Relaxed structures: Mn2ZrCSi

In Mn2ZrCSi, one Mn atom in 12 was replaced by Ti or Fe. All runs used one cell of 30 atoms, in which the atoms and the lattice relaxed.

Ti substituting for Mn in Mn2ZrCSi (Cmcm), 1 in 12, spin-polarized, relaxed in PBEsol:
30
Lattice="0 -0.0469 -6.8736 5.2061 -5.2098 -0.0358 -5.2061 -5.2098 -0.0358" pbc="T T T"
C -1.724 -5.268 -6.895
C -0.012 -0.058 -6.859
Mn -0.05 -8.732 -6.531
Mn -1.685 -3.522 -6.495
Ti 1.735 -3.435 -6.485
Si 1.735 -7.998 -5.247
Zr 0.023 -5.677 -5.211
Zr 3.447 -5.677 -5.211
Si -1.651 -7.913 -5.121
Zr -3.471 -5.671 -5.146
Si -0.084 -2.704 -5.085
Mn 0.074 -8.695 -3.87
Mn 1.735 -3.458 -3.912
Mn -1.809 -3.485 -3.834
C -1.728 -5.227 -3.46
C 1.735 -5.212 -3.505
C 5.199 -5.227 -3.46
Mn -1.674 -6.955 -3.072
Mn 1.735 -6.975 -3.088
Mn -0.061 -1.745 -3.036
Si 1.735 -2.424 -1.865
Si -0.005 -7.732 -1.764
Zr 0.022 -4.81 -1.774
Zr 3.449 -4.81 -1.774
Zr -3.471 -4.792 -1.714
Si -1.731 -2.522 -1.728
Mn 1.735 -7.057 -0.474
Mn -1.74 -6.969 -0.453
Mn 0.004 -1.759 -0.417
C 1.735 -5.305 -0.093

Fe substituting for Mn in Mn2ZrCSi (Cmcm), 1 in 12, spin-polarized, relaxed in PBEsol:
30
Lattice="0 0.0097 -6.7783 5.2542 -5.1379 0.0074 -5.2542 -5.1379 0.0074" pbc="T T T"
C 1.751 -5.132 -6.756
Mn 0.012 -8.512 -6.364
Mn -1.764 -3.375 -6.371
Fe 1.751 -3.415 -6.365
Si -1.774 -7.846 -5.099
Si 1.751 -7.828 -5.063
Zr -3.503 -5.576 -5.098
Zr -0.006 -5.574 -5.07
Zr 3.508 -5.574 -5.07
Si 0.023 -2.708 -5.106
Mn -0.019 -8.534 -3.792
Mn -1.732 -3.396 -3.799
Mn 1.751 -3.39 -3.757
C -1.755 -5.137 -3.388
C 1.751 -5.135 -3.375
C 0.003 0.001 -3.396
Mn -1.769 -6.882 -2.977
Mn 1.751 -6.874 -2.978
Mn 0.018 -1.744 -2.985
Si 0.002 -7.577 -1.694
Zr -3.503 -4.69 -1.697
Zr -0.005 -4.69 -1.678
Zr 3.508 -4.69 -1.678
Si -1.754 -2.439 -1.701
Si 1.751 -2.445 -1.635
Mn -1.727 -6.861 -0.394
Mn 1.751 -6.866 -0.391
Mn -0.024 -1.723 -0.402
C -0.004 -10.26 0.011
C -1.748 -5.123 0.003
